Relaxed structures from a DFT study of Fe on Ga's site at the As core of the 30° Shockley partial in GaAs (F-43m)

They can include metastable forms and reference structures, such as a clean host or a free molecule. Learned potentials proposed many of the starting structures, and made any amorphous part.

The defect in the dipole's cell (As288FeGa287, net moment 3 μB), relaxed in r2SCAN:
576
Lattice="21.4436 -19.6645 0.9696 20.3312 19.6645 -0.8532 0 0 16.0337" pbc="T T T"
As 12.492 9.402 -0.369
Ga 28.721 10.224 -0.282
As 17.185 6.121 -0.193
As 24.148 6.121 -0.154
Ga 19.506 6.933 -0.157
Ga 26.455 6.935 -0.205
As 19.485 9.389 -0.167
As 26.425 9.387 -0.207
Ga 14.826 10.211 -0.239
Ga 21.802 10.204 -0.159
As 14.855 12.674 -0.21
Ga 24.215 3.668 -0.101
As 21.806 12.66 -0.122
Ga 17.187 13.486 -0.134
Ga 24.116 13.478 -0.147
As 24.141 15.932 -0.069
Ga 15.151 0.378 0.028
As 17.253 15.943 -0.047
Ga 19.584 16.777 -0.018
As 12.904 -0.506 0.086
Ga 26.861 -2.859 0.234
Ga 12.996 -2.929 0.325
As 31.643 -3.586 0.392
Ga 10.727 -6.299 0.479
Ga 31.623 -6.068 0.491
As 10.755 -3.893 0.497
As 8.391 -7.008 0.604
Ga 6.105 -2.895 0.733
Ga 33.999 -2.808 0.859
As 6.143 -0.425 0.88
Ga 3.907 0.443 0.973
As 41.226 -0.423 1.102
Ga 38.937 0.412 1.163
As 4.218 2.885 1.204
As 34.164 -0.366 1.282
Ga 6.582 3.685 1.265
As 6.636 6.143 1.365
Ga 34.488 3.748 1.506
As 34.526 6.189 1.539
Ga 8.985 6.919 1.542
Ga 11.328 10.25 1.61
As 11.418 2.786 1.655
As 32.189 2.994 1.675
As 13.683 6.12 1.708
Ga 29.907 6.996 1.674
As 29.89 9.434 1.698
As 9.561 -0.631 1.821
Ga 13.728 3.659 1.776
Ga 27.678 3.678 1.849
As 27.62 6.133 1.79
Ga 16.009 6.938 1.796
As 15.998 9.397 1.778
As 22.958 9.385 1.841
Ga 18.323 10.209 1.834
Ga 25.268 10.199 1.806
As 25.261 12.649 1.839
As 18.42 2.851 1.898
As 25.38 2.854 1.907
Ga 20.735 3.665 1.913
As 20.673 6.119 1.856
Ga 22.987 6.932 1.85
As 18.34 12.667 1.872
Ga 20.66 13.486 1.893
As 23.218 -0.421 2.043
As 30.043 -0.409 1.952
Ga 25.519 0.402 2.005
As 20.711 15.942 1.979
Ga 23.028 16.775 1.963
As 16.255 -0.423 2.093
Ga 11.761 0.364 2.056
Ga 18.558 0.402 2.055
As 18.73 -16.788 2.21
Ga 21.042 -15.957 2.176
As 21.044 -3.686 2.188
Ga 16.408 -2.872 2.22
Ga 23.356 -2.872 2.189
As 21.107 -13.502 2.252
Ga 16.498 -12.669 2.314
Ga 23.428 -12.684 2.26
As 16.503 -10.22 2.339
As 23.45 -10.228 2.289
Ga 18.812 -9.406 2.293
Ga 25.775 -9.414 2.329
As 18.79 -6.954 2.276
As 25.768 -6.957 2.303
Ga 21.102 -6.139 2.257
As 14.125 -3.725 2.331
As 28.053 -3.679 2.281
Ga 30.373 -2.822 2.318
Ga 14.16 -6.17 2.365
Ga 28.094 -6.135 2.374
Ga 9.554 -3.014 2.433
Ga 32.17 0.654 2.379
As 30.45 -10.264 2.474
Ga 11.875 -9.44 2.472
As 11.861 -6.999 2.503
As 32.793 -6.936 2.53
Ga 7.232 -6.203 2.624
As 7.248 -3.762 2.683
Ga 35.135 -6.152 2.753
As 35.191 -3.693 2.841
Ga 7.491 0.408 2.778
Ga 37.547 -2.891 2.936
As 2.834 -0.424 2.982
Ga 0.551 0.42 3.04
As 37.791 -0.436 3.149
Ga 35.508 0.366 3.248
As 7.79 2.827 3.26
As 35.616 2.856 3.462
Ga 10.171 3.575 3.584
As 10.163 6.064 3.581
Ga 33.378 6.989 3.564
As 12.493 9.402 3.641
Ga 31.083 3.846 3.69
As 31.049 6.26 3.682
Ga 12.49 6.925 3.687
Ga 28.736 10.223 3.724
As 14.92 2.848 3.829
As 28.84 2.86 3.841
As 17.185 6.122 3.818
Ga 26.462 6.946 3.8
As 19.488 9.391 3.84
As 26.431 9.397 3.799
Ga 14.825 10.217 3.77
Ga 21.805 10.208 3.85
As 14.847 12.681 3.802
As 21.912 2.852 3.927
Ga 17.244 3.666 3.885
Ga 24.215 3.668 3.905
As 24.156 6.123 3.852
Ga 19.507 6.935 3.853
As 21.816 12.665 3.885
Ga 17.179 13.487 3.879
Ga 24.13 13.486 3.861
As 24.181 15.945 3.936
Ga 22.055 0.401 4.034
Ga 28.913 0.38 3.977
As 17.235 15.944 3.974
Ga 19.563 16.774 3.996
As 19.758 -0.419 4.052
As 26.627 -0.423 4.053
Ga 15.054 0.403 4.078
As 22.183 -16.782 4.174
Ga 17.577 -15.963 4.232
Ga 24.513 -15.952 4.184
As 17.58 -3.692 4.22
As 24.531 -3.692 4.216
Ga 19.88 -2.87 4.184
Ga 26.849 -2.867 4.249
As 12.736 -0.44 4.194
As 17.639 -13.504 4.302
As 24.584 -13.497 4.268
Ga 19.95 -12.683 4.265
Ga 26.918 -12.685 4.328
As 19.966 -10.227 4.294
As 26.951 -10.223 4.347
Ga 22.282 -9.411 4.289
As 22.266 -6.956 4.27
Ga 17.633 -6.144 4.283
Ga 24.587 -6.145 4.292
Ga 12.943 -2.887 4.312
As 13.049 -10.241 4.444
Ga 15.351 -9.416 4.359
As 15.332 -6.971 4.353
As 29.299 -6.935 4.403
As 31.66 -3.584 4.397
Ga 29.287 -9.41 4.452
Ga 10.674 -6.144 4.499
Ga 31.629 -6.068 4.496
As 10.641 -3.669 4.52
As 8.385 -6.995 4.612
Ga 6.17 -2.904 4.733
As 6.406 -0.439 4.839
Ga 34.04 -2.846 4.852
Ga 4.087 0.417 4.948
Ga 32.255 0.649 4.861
As 41.154 -0.425 5.134
Ga 38.867 0.415 5.206
As 4.247 2.875 5.203
As 34.379 -0.432 5.278
Ga 6.597 3.678 5.259
As 6.646 6.14 5.362
Ga 34.509 3.753 5.486
As 34.534 6.193 5.549
Ga 8.988 6.927 5.545
As 32.227 2.974 5.639
Ga 11.328 10.255 5.617
As 11.382 2.783 5.699
As 13.674 6.111 5.724
Ga 29.902 7.005 5.712
As 29.89 9.441 5.719
Ga 13.72 3.645 5.801
Ga 27.669 3.683 5.827
As 27.616 6.138 5.799
Ga 16.006 6.933 5.806
As 15.996 9.393 5.785
As 22.96 9.386 5.849
Ga 18.323 10.206 5.841
Ga 25.269 10.197 5.815
As 30.242 -0.352 5.946
As 18.436 2.856 5.907
As 25.373 2.855 5.916
Ga 20.746 3.669 5.921
As 20.68 6.122 5.863
Ga 22.992 6.934 5.856
As 25.259 12.647 5.853
As 18.343 12.664 5.877
Ga 20.663 13.485 5.897
Ga 18.594 0.406 6.034
Ga 25.481 0.401 6.042
As 20.719 15.942 5.977
Ga 23.035 16.781 5.957
As 16.306 -0.422 6.051
As 23.191 -0.423 6.067
As 18.715 -16.787 6.223
Ga 21.031 -15.955 6.188
As 21.042 -3.687 6.203
Ga 16.412 -2.874 6.211
Ga 23.352 -2.873 6.201
As 21.101 -13.5 6.262
Ga 16.504 -12.667 6.323
Ga 23.422 -12.676 6.27
As 23.451 -10.22 6.296
Ga 18.813 -9.405 6.305
Ga 25.778 -9.406 6.339
As 18.79 -6.954 6.291
As 25.776 -6.947 6.311
Ga 21.101 -6.14 6.269
As 14.121 -3.71 6.298
As 28.076 -3.659 6.284
Ga 30.401 -2.785 6.316
Ga 11.63 0.383 6.267
As 16.505 -10.218 6.356
Ga 11.877 -9.444 6.449
As 11.867 -7.004 6.448
Ga 14.163 -6.161 6.355
Ga 28.105 -6.121 6.378
As 30.451 -10.26 6.481
As 32.79 -6.933 6.541
Ga 7.231 -6.212 6.641
Ga 9.528 -3.006 6.641
As 7.229 -3.772 6.726
Ga 35.13 -6.148 6.773
As 35.176 -3.689 6.878
As 2.871 -0.417 6.924
Ga 37.527 -2.879 6.958
Ga 0.583 0.421 6.998
Ga 7.355 0.435 6.961
As 37.707 -0.418 7.206
As 9.523 -0.611 7.268
Ga 35.411 0.443 7.338
As 7.757 2.857 7.287
As 35.599 2.901 7.483
Ga 10.15 3.603 7.619
As 10.153 6.085 7.593
Ga 33.371 6.996 7.572
As 12.494 9.408 7.649
Ga 31.084 3.729 7.676
As 31.069 6.182 7.681
Ga 12.487 6.934 7.698
Ga 28.724 10.227 7.735
As 14.947 2.853 7.84
As 28.812 2.885 7.839
As 17.194 6.133 7.826
Ga 26.457 6.937 7.812
As 19.489 9.395 7.85
As 26.427 9.389 7.81
Ga 14.829 10.215 7.778
As 14.856 12.676 7.808
Ga 28.999 0.44 7.91
As 21.912 2.851 7.94
Ga 17.259 3.681 7.89
Ga 24.216 3.67 7.916
As 24.151 6.123 7.863
Ga 19.514 6.941 7.861
Ga 21.806 10.208 7.858
As 21.808 12.663 7.895
Ga 17.188 13.487 7.883
Ga 24.118 13.479 7.87
As 24.142 15.934 7.947
As 26.698 -0.41 8.029
As 17.254 15.944 7.971
Ga 19.585 16.778 8
As 19.73 -0.416 8.073
Ga 15.218 0.413 8.059
Ga 22.028 0.399 8.056
As 22.191 -16.783 8.173
Ga 17.578 -15.959 8.248
Ga 24.52 -15.954 8.181
As 17.565 -3.686 8.229
As 24.542 -3.684 8.223
Ga 19.868 -2.867 8.193
Ga 26.861 -2.858 8.25
As 12.973 -0.451 8.157
As 17.639 -13.502 8.314
As 24.587 -13.498 8.267
Ga 19.95 -12.682 8.277
Ga 26.921 -12.692 8.329
As 19.971 -10.226 8.303
Ga 22.287 -9.408 8.299
As 22.274 -6.954 8.278
Ga 17.621 -6.139 8.293
Ga 24.594 -6.139 8.299
Ga 12.992 -2.911 8.318
As 26.951 -10.228 8.353
Ga 15.337 -9.408 8.368
As 15.313 -6.955 8.364
As 29.294 -6.933 8.411
As 31.643 -3.585 8.409
As 13.029 -10.219 8.455
Ga 29.283 -9.406 8.457
Ga 10.733 -6.299 8.497
Ga 31.623 -6.067 8.506
As 10.761 -3.891 8.511
As 8.395 -7.005 8.62
Ga 6.107 -2.897 8.748
Ga 33.999 -2.808 8.876
As 6.149 -0.424 8.893
Ga 3.91 0.444 8.991
As 41.226 -0.423 9.122
Ga 38.936 0.411 9.182
As 4.219 2.888 9.219
As 34.162 -0.366 9.299
Ga 6.58 3.69 9.282
As 6.635 6.149 9.379
Ga 34.488 3.748 9.524
As 34.527 6.19 9.557
Ga 8.978 6.943 9.555
Ga 11.328 10.256 9.626
As 11.423 2.815 9.687
As 32.189 2.995 9.693
As 13.688 6.132 9.727
Ga 29.908 6.999 9.692
As 29.893 9.439 9.716
As 9.6 -0.611 9.798
Ga 13.74 3.674 9.803
As 27.622 6.136 9.808
Ga 16.015 6.946 9.814
As 16.001 9.403 9.796
Ga 25.273 10.205 9.823
As 18.432 2.858 9.919
As 25.381 2.856 9.924
Ga 20.744 3.672 9.931
Ga 27.678 3.679 9.866
As 20.679 6.124 9.874
Ga 22.992 6.937 9.867
As 22.963 9.391 9.859
Ga 18.326 10.214 9.851
As 18.342 12.671 9.89
As 25.267 12.656 9.856
Ga 20.662 13.488 9.91
As 30.042 -0.408 9.969
Ga 25.519 0.403 10.023
As 20.715 15.945 9.997
Ga 23.032 16.777 9.981
As 16.292 -0.415 10.114
As 23.219 -0.42 10.061
Ga 11.793 0.405 10.109
Ga 18.583 0.409 10.076
As 18.73 -16.789 10.227
Ga 21.041 -15.957 10.193
As 21.045 -3.685 10.206
Ga 16.412 -2.867 10.233
Ga 23.356 -2.87 10.206
As 21.107 -13.502 10.27
Ga 16.499 -12.669 10.332
Ga 23.428 -12.684 10.278
As 23.451 -10.227 10.305
Ga 18.813 -9.405 10.31
Ga 25.776 -9.413 10.346
As 18.792 -6.953 10.293
As 25.768 -6.956 10.32
Ga 21.103 -6.138 10.274
As 14.117 -3.688 10.343
As 28.052 -3.678 10.298
Ga 30.372 -2.821 10.335
As 16.504 -10.219 10.357
Ga 14.156 -6.146 10.381
Ga 28.093 -6.134 10.39
Ga 9.566 -2.997 10.445
Ga 32.168 0.654 10.395
As 30.447 -10.248 10.488
Ga 11.877 -9.433 10.492
As 11.863 -6.989 10.525
As 32.794 -6.931 10.547
Ga 7.239 -6.195 10.639
As 7.259 -3.751 10.697
Ga 35.135 -6.15 10.77
Ga 7.509 0.421 10.779
As 35.191 -3.691 10.859
Ga 37.547 -2.89 10.953
As 2.84 -0.423 11.001
Ga 0.555 0.421 11.058
As 37.79 -0.436 11.167
Ga 35.506 0.367 11.265
As 7.796 2.84 11.269
As 35.616 2.856 11.479
Ga 10.167 3.621 11.609
As 10.156 6.098 11.585
Ga 33.379 6.991 11.582
Ga 31.083 3.847 11.707
As 31.05 6.262 11.699
Ga 12.489 6.934 11.704
As 12.494 9.41 11.658
Ga 28.74 10.233 11.741
As 14.926 2.853 11.847
As 17.188 6.126 11.835
Ga 26.465 6.951 11.817
As 26.435 9.404 11.817
Ga 14.826 10.22 11.787
As 14.848 12.684 11.819
As 21.915 2.854 11.946
As 28.84 2.861 11.858
Ga 17.248 3.671 11.903
Ga 24.218 3.671 11.923
As 24.159 6.126 11.869
Ga 19.51 6.939 11.87
As 19.49 9.395 11.858
Ga 21.808 10.211 11.867
As 21.82 12.669 11.902
Ga 17.18 13.488 11.896
Ga 24.135 13.491 11.878
Ga 28.912 0.38 11.995
As 17.236 15.945 11.991
As 24.19 15.95 11.953
Ga 19.565 16.775 12.013
As 19.766 -0.417 12.076
As 26.627 -0.422 12.071
Ga 15.062 0.401 12.078
Ga 22.06 0.402 12.056
As 22.184 -16.782 12.191
Ga 17.578 -15.963 12.248
Ga 24.514 -15.952 12.201
As 17.579 -3.69 12.236
As 24.531 -3.692 12.234
Ga 19.879 -2.869 12.2
As 17.64 -13.505 12.319
As 24.585 -13.497 12.285
Ga 19.951 -12.683 12.282
Ga 26.918 -12.684 12.346
As 19.967 -10.227 12.311
Ga 22.283 -9.41 12.306
As 22.267 -6.956 12.287
Ga 17.633 -6.141 12.299
Ga 24.587 -6.145 12.31
Ga 26.849 -2.867 12.267
Ga 12.948 -2.837 12.339
As 12.743 -0.378 12.253
As 26.951 -10.222 12.365
Ga 15.35 -9.411 12.372
As 15.33 -6.962 12.364
As 29.298 -6.932 12.421
As 31.66 -3.583 12.414
As 13.05 -10.238 12.461
Ga 29.285 -9.405 12.47
Ga 10.678 -6.117 12.518
Ga 31.629 -6.066 12.513
As 10.646 -3.634 12.542
As 8.391 -6.982 12.629
Ga 6.181 -2.894 12.75
Ga 34.04 -2.845 12.869
As 6.431 -0.433 12.851
Ga 32.254 0.649 12.879
Ga 4.104 0.417 12.964
As 41.155 -0.424 13.149
Ga 38.867 0.415 13.223
As 4.249 2.875 13.218
As 34.379 -0.431 13.295
Ga 6.599 3.675 13.276
As 6.648 6.138 13.378
Ga 34.51 3.753 13.502
As 34.535 6.194 13.565
Ga 8.988 6.93 13.564
Ga 11.327 10.256 13.635
As 11.344 2.755 13.65
As 32.227 2.975 13.656
As 13.666 6.1 13.736
Ga 29.902 7.007 13.729
As 29.89 9.444 13.736
Ga 13.681 3.623 13.806
Ga 27.669 3.683 13.844
As 27.616 6.139 13.816
Ga 15.999 6.925 13.822
As 15.993 9.389 13.801
Ga 25.273 10.204 13.832
As 18.432 2.854 13.925
As 25.374 2.855 13.934
Ga 20.744 3.669 13.939
As 20.679 6.122 13.881
Ga 22.993 6.935 13.872
As 22.962 9.389 13.866
Ga 18.321 10.203 13.858
As 18.342 12.662 13.894
As 25.266 12.656 13.87
Ga 20.663 13.485 13.914
As 30.242 -0.352 13.963
As 20.72 15.942 13.993
Ga 23.038 16.781 13.973
As 16.297 -0.422 14.068
As 23.192 -0.423 14.088
Ga 18.587 0.404 14.054
Ga 25.482 0.401 14.061
As 18.716 -16.786 14.24
Ga 21.032 -15.955 14.205
As 21.04 -3.687 14.22
Ga 16.407 -2.873 14.227
Ga 23.351 -2.873 14.218
As 21.103 -13.5 14.279
Ga 16.504 -12.666 14.338
Ga 23.423 -12.676 14.287
As 23.451 -10.221 14.314
Ga 18.813 -9.404 14.321
As 18.789 -6.952 14.307
As 25.776 -6.948 14.329
Ga 21.1 -6.14 14.286
As 14.115 -3.707 14.316
As 28.076 -3.659 14.302
Ga 30.401 -2.785 14.334
Fe 11.575 0.401 14.277
As 16.505 -10.216 14.369
Ga 25.778 -9.406 14.357
Ga 14.163 -6.157 14.368
Ga 28.105 -6.121 14.398
As 30.45 -10.257 14.5
Ga 11.877 -9.438 14.465
As 11.865 -6.997 14.463
As 32.79 -6.932 14.559
Ga 7.239 -6.195 14.659
As 7.244 -3.751 14.747
Ga 9.543 -2.95 14.67
Ga 35.13 -6.148 14.79
As 35.176 -3.688 14.894
As 2.876 -0.416 14.936
Ga 37.527 -2.878 14.974
Ga 0.586 0.421 15.012
Ga 7.382 0.415 14.99
As 37.707 -0.418 15.222
As 9.579 -0.556 15.328
As 7.75 2.848 15.303
Ga 35.411 0.443 15.354
As 35.6 2.902 15.499
Ga 10.15 3.575 15.6
As 10.154 6.068 15.604
Ga 33.371 6.996 15.588
Ga 31.085 3.729 15.693
As 31.069 6.181 15.697
Ga 12.483 6.925 15.711
As 14.919 2.829 15.844
Ga 28.999 0.44 15.928
As 28.813 2.885 15.855
Ga 17.234 3.664 15.902
As 26.699 -0.41 16.047
As 21.909 2.849 15.957
As 19.721 -0.418 16.093
Ga 22.023 0.397 16.075
As 22.193 -16.783 16.19
Ga 24.523 -15.955 16.198
As 17.56 -3.687 16.246
As 24.542 -3.685 16.24
Ga 19.864 -2.869 16.21
Ga 17.578 -15.958 16.265
As 17.639 -13.501 16.33
As 24.589 -13.499 16.284
Ga 19.95 -12.682 16.293
Ga 26.924 -12.696 16.346
As 19.97 -10.226 16.32
Ga 22.286 -9.409 16.316
As 22.273 -6.954 16.295
Ga 17.619 -6.139 16.31
Ga 24.593 -6.139 16.317
As 26.952 -10.231 16.371
Ga 15.338 -9.41 16.381
As 15.313 -6.96 16.375
As 29.295 -6.936 16.431
As 13.028 -10.219 16.469
Ga 29.285 -9.411 16.478
